Relaxed crystal structures

Er2CuO4 (I4/mmm), relaxed in r2SCAN:
{"group": "I4/mmm", "cell": {"a": 3.812, "c": 11.467}, "sites": [["Er", "4e", 0, 0, 0.3482], ["Cu", "2a", 0, 0, 0], ["O", "4c", 0, 0.5, 0], ["O", "4d", 0, 0.5, 0.25]]}

ErMo2O7 (I4/mmm), relaxed in r2SCAN:
{"group": "I4/mmm", "cell": {"a": 3.8, "c": 16.771}, "sites": [["Er", "2a", 0, 0, 0], ["Mo", "4e", 0, 0, 0.3719], ["O", "2b", 0, 0, 0.5], ["O", "8g", 0, 0.5, 0.1009], ["O", "4e", 0, 0, 0.2721]]}

ErMoO4 (P4/nmm), relaxed in r2SCAN:
{"group": "P4/nmm", "origin": 2, "cell": {"a": 3.723, "c": 11.258}, "sites": [["Er", "2c", 0.25, 0.25, 0.8838], ["Mo", "2c", 0.25, 0.25, 0.3045], ["O", "2c", 0.25, 0.25, 0.0724], ["O", "2c", 0.25, 0.25, 0.4519], ["O", "4f", 0.75, 0.25, 0.2451]]}

Er2Si2O7 (C2/m), relaxed in r2SCAN:
{"group": "C2/m", "cell": {"a": 6.81, "b": 8.885, "c": 4.725, "beta": 101.94}, "sites": [["Er", "4g", 0, 0.3068, 0], ["Si", "4i", 0.2195, 0, 0.4124], ["O", "2c", 0, 0, 0.5], ["O", "4i", 0.3827, 0, 0.7157], ["O", "8j", 0.2366, 0.1506, 0.2212]]}

RaPa2O6 (P4/mmm), relaxed in r2SCAN:
{"group": "P4/mmm", "cell": {"a": 4.352, "c": 8.779}, "sites": [["Ra", "1a", 0, 0, 0], ["Pa", "2h", 0.5, 0.5, 0.2592], ["O", "1c", 0.5, 0.5, 0], ["O", "1d", 0.5, 0.5, 0.5], ["O", "4i", 0, 0.5, 0.2271]]}

RaPa2O6 (P-3m1), relaxed in r2SCAN:
{"group": "P-3m1", "cell": {"a": 3.982, "c": 10.021}, "sites": [["Ra", "1a", 0, 0, 0], ["Pa", "2d", "1/3", "2/3", 0.347], ["O", "2c", 0, 0, 0.3055], ["O", "2d", "1/3", "2/3", 0.1444], ["O", "2d", "1/3", "2/3", 0.5714]]}
